Relaxed structures: amorphous Si58Al42 oxynitride with 34% N

A learned potential made each cell by melting and quenching, and DFT then relaxed it at 0 K.

A cell of the glass, with its volume free (Al17N21O40Si23), relaxed in r2SCAN+rVV10:
101
Lattice="10.5636 0 0 0 10.5636 0 0 0 10.5636" pbc="T T T"
N 3.93 7.338 0.021
Si 8.482 3.431 0.109
N 10.225 3.183 0.314
O 3.27 4.854 0.253
O 3.461 10.098 0.316
Al 2.429 6.456 0.446
O 7.042 10.483 0.357
Al 0.61 1.617 0.588
N 2.463 1.996 0.649
Si 5.738 3.441 0.623
N 8.746 5.089 0.569
Si 10.337 4.81 0.846
Al 7.309 6.075 0.784
N 7.221 2.669 0.909
Al 7.415 8.867 0.98
Si 3.52 0.811 1.34
O 5.031 1.236 1.647
Al 6.759 1.044 1.711
O 8.886 8.481 1.808
O 1.858 7.11 1.883
O 4.988 3.896 1.962
O 6.128 8.592 2.07
O 0.596 4.871 2.315
O 6.793 5.921 2.448
O 0.455 1.659 2.478
O 0.504 9.722 2.531
O 2.802 0.377 2.716
Si 9.891 8.716 3.027
O 7.684 0.454 3.065
Si 1.186 6.338 3.081
Si 1.292 0.391 3.269
Al 0.359 3.263 3.274
Al 5.675 4.741 3.326
Al 6.225 7.396 3.253
O 10.495 7.255 3.496
O 9.427 3.855 3.826
O 4.798 6.475 3.785
N 2.314 5.861 4.238
O 3.019 8.535 4.22
O 1.733 3.233 4.292
N 6.772 3.624 4.437
Si 8.205 0.171 4.577
O 4.336 4.021 4.637
Si 3.505 7.068 4.643
N 9.337 9.277 4.585
O 7.057 7.495 4.758
N 1.344 0.421 4.934
Si 8.379 3.231 4.857
Si 2.702 4.338 4.887
N 8.933 1.616 5.192
O 5.108 1.603 5.379
Si 5.544 3.172 5.495
Al 2.465 9.639 5.453
N 6.898 10.129 5.591
Si 10.042 8.171 5.872
Al 10.562 1.062 6.011
Si 7.23 8.504 5.95
N 10.226 6.527 6.078
Si 5.556 0.36 6.315
O 8.547 4.122 6.336
N 3.755 7.102 6.327
O 4.222 9.873 6.326
O 1.094 8.681 6.369
N 2.656 4.389 6.586
O 8.629 8.299 6.835
Si 9.457 5.439 6.991
O 0.769 2.266 7.142
N 5.809 3.484 7.164
O 9.929 10.553 7.202
Si 3.271 5.847 7.348
O 6.325 8.069 7.283
Al 4.537 8.439 7.429
Si 2.207 3.003 7.48
O 3.479 2.009 7.642
Al 7.376 4.186 7.775
N 5.894 0.892 7.938
O 8.018 5.924 7.922
Al 1.446 8.126 8.064
Si 5.018 2.34 8.214
N 10.293 4.543 8.153
O 4.563 5.626 8.297
N 1.985 6.401 8.371
Al 7.775 7.716 8.469
O 3.033 8.856 8.51
Al 10.278 2.7 8.792
Si 9.847 10.144 8.756
Si 1.069 5.12 8.885
O 8.218 9.549 8.91
O 8.244 3.179 9.02
O 0.111 8.739 8.991
N 1.91 3.596 9.065
O 5.32 9.146 9.172
Al 6.635 10.375 9.204
N 10.313 0.948 9.651
N 4.732 2.898 9.844
Al 4.633 5.804 9.985
Si 3.915 8.87 9.976
Si 3.074 3.254 10.295
O 7.369 7.51 10.272
O 6.132 5.005 10.489
O 0.801 5.701 10.471

A cell of the glass, with its volume free (Al16N20O40Si23), relaxed in r2SCAN+rVV10:
99
Lattice="10.4246 0 0 0 10.4246 0 0 0 10.4246" pbc="T T T"
Al 2.956 3.279 0.121
Al 0.194 4.482 0.128
O 3.424 9.472 0.098
O 1.173 2.918 0.208
O 5.916 6.333 0.314
Si 8.213 0.642 0.397
O 3.907 1.747 0.37
O 1.394 7.927 0.49
Al 2.394 6.228 0.585
O 3.634 4.887 0.667
N 7.247 1.997 0.763
Si 0.444 1.548 1.005
Si 2.105 9.264 1.036
O 1.515 0.308 1.077
Si 5.33 4.995 1.194
N 0.976 5.478 1.387
O 8.208 10.01 1.601
O 7.166 4.681 1.948
Si 6.854 2.974 2.124
Al 4.09 1.875 2.22
N 5.167 3.414 2.216
O 4.575 0.242 2.263
O 2.446 2.564 2.394
O 4.81 5.978 2.517
O 8.234 7.613 2.512
N 10.287 1.794 2.59
O 2.639 8.859 2.619
O 10.423 8.958 2.792
Si 8.812 9.07 2.771
Al 7.906 6.004 2.96
Al 0.65 5.443 3.126
O 5.359 8.474 3.207
Si 4.129 9.526 3.232
Si 1.19 2.441 3.463
O 7.467 2.368 3.452
Si 5.241 6.937 3.736
O 9.325 5.302 3.75
Al 8.881 1.463 3.882
Al 4.416 3.804 3.934
Al 1.201 8.515 3.934
O 0.734 3.931 3.996
O 4.219 2.053 4.138
O 3.004 4.746 4.2
O 1.468 6.726 4.162
O 8.394 10.016 4.16
N 6.727 6.4 4.356
N 1.662 1.523 4.842
N 3.657 9.955 4.808
N 4.071 7.108 4.971
Si 3.297 1.165 5.146
Si 9.512 4.178 5.084
Si 2.764 6.049 5.086
N 9.609 2.457 5.275
O 5.268 4.326 5.34
Si 6.636 5.088 5.347
O 0.716 9.056 5.461
N 7.924 4.259 5.829
Al 4.321 8.661 5.851
Al 7.639 9.905 5.912
O 7.328 1.12 6.147
Si 0.524 1.871 6.132
O 10.343 5.046 6.227
O 5.913 9.259 6.486
O 3.628 1.608 6.658
Al 7.423 2.704 6.791
N 2.451 5.844 6.784
Si 0.056 9.342 6.909
N 8.756 8.969 7.065
N 0.087 0.62 7.195
N 1.329 3.055 7.189
Si 1.123 4.795 7.314
O 5.937 3.154 7.644
O 4.036 8.186 7.618
Si 2.735 2.307 7.833
Si 3.506 6.54 7.978
O 0.922 8.474 7.971
Si 5.455 9.08 8.098
N 5.008 5.783 8.231
N 8.526 2.881 8.285
Al 9.438 1.294 8.529
Al 9.023 4.715 8.512
O 7.617 5.703 8.546
Si 5.03 4.062 8.565
Si 8.243 8.744 8.693
O 5 0.024 8.818
O 2.52 0.995 8.828
N 3.446 3.513 8.767
N 0.367 5.361 8.801
N 6.603 8.133 8.843
Si 6.342 6.461 9.161
O 2.618 6.674 9.315
Al 0.532 7.384 9.253
O 7.953 10.35 9.267
O 9.287 7.92 9.591
Si 3.73 0.457 9.767
Al 7.55 3.234 9.879
O 5.869 3.996 10.055
N 9.739 1.137 10.312
O 8.914 4.303 10.36

A cell of the glass, with its volume free (Al17N21O40Si23), relaxed in r2SCAN+rVV10:
101
Lattice="10.5881 0 0 0 10.5881 0 0 0 10.5881" pbc="T T T"
N 1.261 5.106 0.034
O 8.384 2.22 0.244
Si 5.798 5.822 0.158
O 5.128 10.392 0.493
O 9.114 4.664 0.605
N 10.519 7.478 0.746
O 3.607 4.503 0.956
O 5.042 2.29 1.322
Si 8.886 3.228 1.431
Al 1.369 6.347 1.391
Al 0.171 1.013 1.625
O 2.5 7.663 1.56
N 7.951 8.409 1.622
Si 5.254 0.79 1.72
O 5.929 5.947 1.757
N 10.518 2.808 1.922
Si 9.547 8.121 1.905
O 9.311 0.222 2.175
O 1.648 0.413 2.238
Al 4.164 3.467 2.217
N 6.606 0.273 2.702
N 7.844 2.746 2.679
O 1.018 5.273 2.745
O 4.917 8.517 2.691
Al 6.606 8.933 2.722
Si 3.41 7.899 2.85
Si 8.14 1.083 2.913
Si 0.969 3.684 2.929
O 4.173 0.613 3.078
N 2.597 2.894 3.147
Si 2.588 1.112 3.298
O 10.347 8.082 3.27
Al 5.321 5.749 3.416
O 5.311 3.967 3.481
N 3.592 6.357 3.583
N 2.482 8.902 4.037
Al 6.801 3.243 4.185
Al 5.67 0.197 4.365
O 8.729 1.178 4.505
Si 0.845 8.394 4.468
O 6.878 9.153 4.465
O 0.566 3.414 4.56
O 2.09 1.015 4.828
N 6.172 6.069 5.015
Si 2.757 6.255 5.042
O 5.964 1.797 5.081
Al 2.392 3.163 5.095
N 8.204 4.083 5.127
Al 9.57 2.814 5.193
O 1.268 6.966 5.191
O 0.079 9.499 5.331
O 8.453 7.187 5.526
Si 3.326 9.14 5.516
O 4.538 10.168 5.531
Si 7.737 5.621 5.745
Al 9.483 0.099 5.757
N 2.914 4.783 5.798
O 3.828 7.544 5.864
Si 7.493 8.49 5.855
O 10.446 1.544 6.236
Si 5.356 6.786 6.32
Al 1.698 1.087 6.585
Al 5.019 1.742 6.699
N 3.12 2.381 6.685
N 8.16 9.804 6.678
O 6.2 8.095 6.791
O 2.345 9.595 6.79
O 5.29 3.432 7.174
Si 3.734 4.128 7.195
N 7.56 5.586 7.421
N 4.825 5.785 7.517
N 5.837 0.684 7.938
Si 7.368 10.518 8.048
Al 6.487 4.277 8.2
O 1.171 0.912 8.301
O 7.724 3.036 8.314
O 2.689 7.295 8.324
Si 2.346 8.869 8.367
Al 8.195 6.5 8.737
N 8.8 0.62 8.755
N 3.131 4.59 8.765
Si 3.793 6.186 8.759
N 0.717 8.818 8.889
Al 10.405 10.405 8.999
O 9.953 6.034 9.11
O 3.486 9.7 9.082
Si 8.725 2.26 9.235
N 10.329 3.12 9.257
O 8.878 8.158 9.275
O 6.723 9.448 9.279
Al 5.084 10.312 9.329
Si 0.985 1.983 9.552
Si 10.406 7.621 9.665
O 6.051 4.487 9.907
Si 10.351 4.653 10.071
O 4.499 6.659 10.148
O 7.06 6.761 10.106
O 2.306 2.541 10.244
Si 2.637 4.166 10.304
Al 7.515 8.427 10.433
O 0.333 0.752 10.48

A cell of the glass, with its volume free (Al17N21O40Si23), relaxed in r2SCAN+rVV10:
101
Lattice="10.5189 0 0 0 10.5189 0 0 0 10.5189" pbc="T T T"
O 0.975 2.55 0.037
Si 8.657 5.987 0.139
O 1.507 7.741 0.482
N 7.07 5.975 0.647
Si 0.984 6.176 0.603
O 3.734 1.657 0.767
Si 3.68 4.826 0.891
Si 7.163 0.314 1.163
O 6.301 1.702 1.191
N 1.942 4.887 1.196
O 9.965 6.044 1.174
N 4.595 6.263 1.178
Al 2.1 9.376 1.493
Si 9.8 9.975 1.535
N 8.757 0.757 1.616
O 9.162 8.443 1.607
O 4.814 3.831 1.743
Si 4.849 2.105 1.849
Al 1.095 3.237 1.792
O 3.619 8.958 2.041
Al 6.325 4.94 2.064
O 6.433 9.909 2.28
O 0.697 10.04 2.279
Al 8.593 2.27 2.533
O 9.998 3.448 2.47
O 7.58 3.767 2.498
Al 4.328 7.518 2.633
O 2.018 2.531 3.01
Si 9.114 7.706 3.128
N 8.15 6.275 3.295
Al 8.973 4.642 3.358
N 4.666 1.738 3.451
N 5.887 7.706 3.684
Si 6.754 9.146 3.678
O 3.256 6.868 3.844
O 0.033 7.349 3.771
N 8.414 8.961 3.992
N 8.162 1.531 4.136
O 5.816 5.107 4.169
Al 3.118 2.341 4.286
Si 6.797 6.462 4.363
Al 6.056 1.382 4.548
O 3.674 3.976 5.012
N 8.981 4.148 5.148
N 6.505 10.145 5.07
Al 8.56 10.427 5.103
Si 3.3 7.605 5.262
O 3.917 9.126 5.254
Si 8.132 2.69 5.388
Si 5.28 4.081 5.479
Al 0.201 7.698 5.481
N 6.451 2.899 5.562
O 7.286 6.258 5.906
O 1.854 7.74 5.924
O 10.195 9.52 5.897
O 4.634 0.93 6.029
O 2.3 2.176 5.96
Si 5.112 9.878 6.017
Si 8.65 5.378 6.317
O 4.368 6.836 6.29
O 8.614 1.459 6.502
Al 2.831 4.053 6.715
N 9.886 6.478 6.652
N 4.663 3.744 7.229
Si 1.98 1.717 7.515
Al 4.969 1.854 7.47
O 5.513 9.277 7.47
Si 10.347 9.874 7.498
O 8.143 4.452 7.586
O 2.654 5.592 7.583
O 1.597 3.323 7.929
Si 3.882 6.638 7.851
N 0.728 0.697 8.005
Si 8.025 0.985 8.013
O 6.458 1.21 8.034
N 8.741 9.954 8.057
Al 10.375 6.783 8.332
O 0.541 8.493 8.31
N 3.401 1.423 8.431
N 3.506 8.078 8.708
Si 4.982 4.305 8.834
N 5.195 5.975 8.807
O 8.621 2.17 9.01
Si 7.975 3.671 8.989
Si 4.964 8.966 8.966
O 6.39 3.637 9.393
Al 1.969 8.667 9.426
O 0.829 5.725 9.492
O 8.998 7.236 9.542
Al 1.791 3.993 9.58
Al 8.593 9.083 9.659
Al 0.646 0.856 9.897
N 3.629 4.11 9.876
O 6.028 8.103 9.855
O 4.789 10.258 9.895
Si 3.519 0.718 9.976
O 8.922 4.526 9.987
O 7.362 10.09 10.298
N 2.132 10.285 10.336
Si 5.711 6.602 10.357
O 10.074 9.981 10.387

A cell of the glass, with its volume free (Al16N20O40Si23), relaxed in r2SCAN+rVV10:
99
Lattice="10.3954 0 0 0 10.3954 0 0 0 10.3954" pbc="T T T"
N 9.115 7.636 0.011
O 6.334 8.326 0.098
O 1.428 3.841 0.213
N 4.25 1.93 0.291
Si 8.738 6.017 0.299
Si 3.464 0.417 0.494
O 1.931 1.099 0.551
Si 7.913 8.669 0.635
Si 5.853 2.697 0.655
N 7.197 1.575 0.81
Al 0.562 0.051 0.906
Al 2.559 2.773 0.984
Al 0.881 5.3 1.043
O 7.144 6.006 0.968
Si 3.68 5.952 1.07
N 2.144 6.749 1.094
O 9.632 0.78 1.713
O 3.332 4.428 1.68
O 9.592 5.644 1.775
O 3.58 10.118 1.939
N 5.897 3.805 1.954
N 0.675 9.108 2.116
Si 8.321 1.682 2.17
Si 6.262 5.399 2.218
O 4.848 6.443 2.241
Si 1.829 7.967 2.227
O 8.092 8.976 2.209
O 8.867 3.165 2.432
N 2.213 2.508 2.924
O 1.228 4.922 2.903
O 5.117 1.563 3.045
Al 9.819 4.419 3.118
Al 9.541 9.764 3.065
Si 2.655 4.112 3.193
Si 4.442 0.148 3.263
O 2.78 7.838 3.48
O 6.942 5.65 3.62
N 5.359 9.24 3.622
N 8.019 0.838 3.664
Al 5.363 3.172 3.666
Al 4.479 7.663 3.79
O 3.926 4.172 4.174
Si 2.051 1.636 4.319
Al 6.95 9.698 4.315
O 0.642 0.838 4.401
O 3.325 0.528 4.493
O 10.114 4.121 4.791
N 9.764 9.129 4.847
O 6.598 2.971 4.853
Si 7.579 1.728 5.142
Al 6.679 6.419 5.145
O 9.199 6.469 5.093
O 7.404 8.107 5.058
N 4.96 6.931 5.361
Si 0.44 10.125 5.625
Si 8.918 7.985 5.693
Si 10.204 5.366 5.773
N 6.899 0.34 5.888
O 2.21 2.168 5.898
O 1.234 6.125 5.872
O 1.881 9.539 6.036
O 8.742 2.322 6.138
Al 3.305 0.171 6.348
O 7.109 5.787 6.68
Si 4.73 7.598 6.857
O 10.206 0.399 7.009
O 4.636 1.438 7.017
N 4.572 9.335 7.007
Si 5.783 0.231 7.09
Al 1.742 6.865 7.322
Si 9.565 1.858 7.431
N 9.625 5.123 7.383
N 8.932 7.829 7.421
Si 2.096 2.442 7.545
O 3.475 6.696 7.524
Si 8.307 6.178 7.652
O 2.315 0.75 7.962
N 0.496 2.874 7.975
N 3.303 3.396 8.203
O 1.292 8.308 8.226
O 5.698 7.565 8.255
O 1.587 5.501 8.529
Si 0.255 4.489 8.593
Al 3.384 5.165 8.632
O 8.581 1.717 8.714
Al 4.727 2.331 8.675
N 6.133 0.347 8.796
Si 1.967 9.713 8.822
Al 9.718 8.628 8.939
Al 5.201 9.124 9.135
O 7.695 5.894 9.165
O 6.038 3.207 9.482
Si 7.533 0.898 9.643
O 0.502 9.951 9.604
Al 6.104 6.568 9.743
N 3.428 9.559 9.729
O 8.373 9.885 9.948
O 9.899 5.049 9.962
N 4.452 5.795 10.007

A cell of the glass, with its volume free (Al17N21O40Si23), relaxed in r2SCAN+rVV10:
101
Lattice="10.37 0 0 0 10.37 0 0 0 10.37" pbc="T T T"
Al 7.62 2.329 0.058
Al 2.543 7.985 0.114
Al 3.822 2.863 0.156
O 1.78 6.414 0.213
Al 8.269 7.656 0.214
O 5.195 3.862 0.313
Al 9.485 0.282 0.503
O 0.993 1.168 0.494
Si 1.771 4.849 0.564
N 0.291 3.994 0.7
Al 6.501 4.885 0.763
O 7.666 0.699 1.001
Si 6.536 9.876 1.02
N 7.893 3.816 1.059
O 9.464 6.836 1.099
Si 2.365 0.771 1.324
O 4.026 7.471 1.295
O 7.172 8.434 1.337
N 2.5 9.391 1.468
Si 9.394 3.995 1.786
O 9.941 9.559 1.76
O 3.265 2.151 1.877
N 2.841 4.748 1.922
O 5.323 10.249 2.123
Al 4.004 6.054 2.299
N 5.939 5.647 2.414
Al 4.119 8.866 2.411
Si 0.991 9.284 2.455
Si 9.712 6.782 2.68
O 9.318 2.634 2.892
Si 3.001 3.45 2.989
N 9.887 5.119 3.034
N 1.432 0.447 3.117
N 0.763 7.715 3.209
O 6.628 1.959 3.302
Si 6.694 6.948 3.358
O 8.268 7.228 3.377
O 5.591 8.132 3.428
N 1.549 3.043 3.721
Al 5.57 0.704 3.837
Si 5.865 4.628 3.89
O 3.385 6.835 3.938
Si 7.999 2.461 3.987
N 4.378 3.859 4.002
Al 0.278 1.633 4.08
Si 0.571 4.339 4.129
O 3.622 9.267 4.162
Si 1.778 7.01 4.414
Al 2.655 0.329 4.519
N 7.37 4.018 4.604
O 4.076 1.345 4.657
N 8.865 1.212 4.813
O 1.451 5.491 4.771
N 6.12 6.169 4.887
Al 4.621 7.811 4.923
O 6.484 10.157 5.011
O 10.107 3.566 5.331
Si 7.971 0.029 5.608
O 1.337 0.928 5.575
Al 4.26 2.892 5.628
O 8.724 8.962 5.747
Si 7.392 5.327 5.759
O 8.706 6.301 5.879
O 1.479 7.641 5.874
O 5.781 2.503 6.424
O 4.449 8.05 6.611
O 3.247 3.553 6.804
Si 8.697 7.691 6.755
Si 10.26 3.602 6.95
Si 1.274 0.897 7.2
Si 1.054 6.627 7.218
O 8.901 2.787 7.347
N 7.621 0.512 7.363
O 7.031 5.126 7.358
N 0.587 4.986 7.463
Si 6.205 1.584 7.628
O 2.649 0.351 7.691
O 0.924 2.453 7.728
N 10.267 0.11 7.779
O 5.206 0.249 7.777
N 10.084 7.608 7.754
N 7.285 7.833 7.766
N 2.581 6.371 7.89
Al 2.413 4.494 7.974
Si 3.914 7.329 7.95
Si 9.026 1.299 8.075
Al 6.594 9.479 8.236
Si 6.661 6.357 8.375
O 5.075 6.374 8.574
Si 10.346 8.997 8.686
Al 3.824 10.304 8.872
O 6.485 2.194 9.082
O 3.716 8.528 9.104
O 1.259 8.888 9.582
N 9.246 1.737 9.696
N 2.382 3.704 9.696
O 9 9.144 9.717
Al 0.657 2.66 9.885
O 7.216 6.222 9.946
O 5.995 9.709 9.879
O 3.54 1.019 10.259
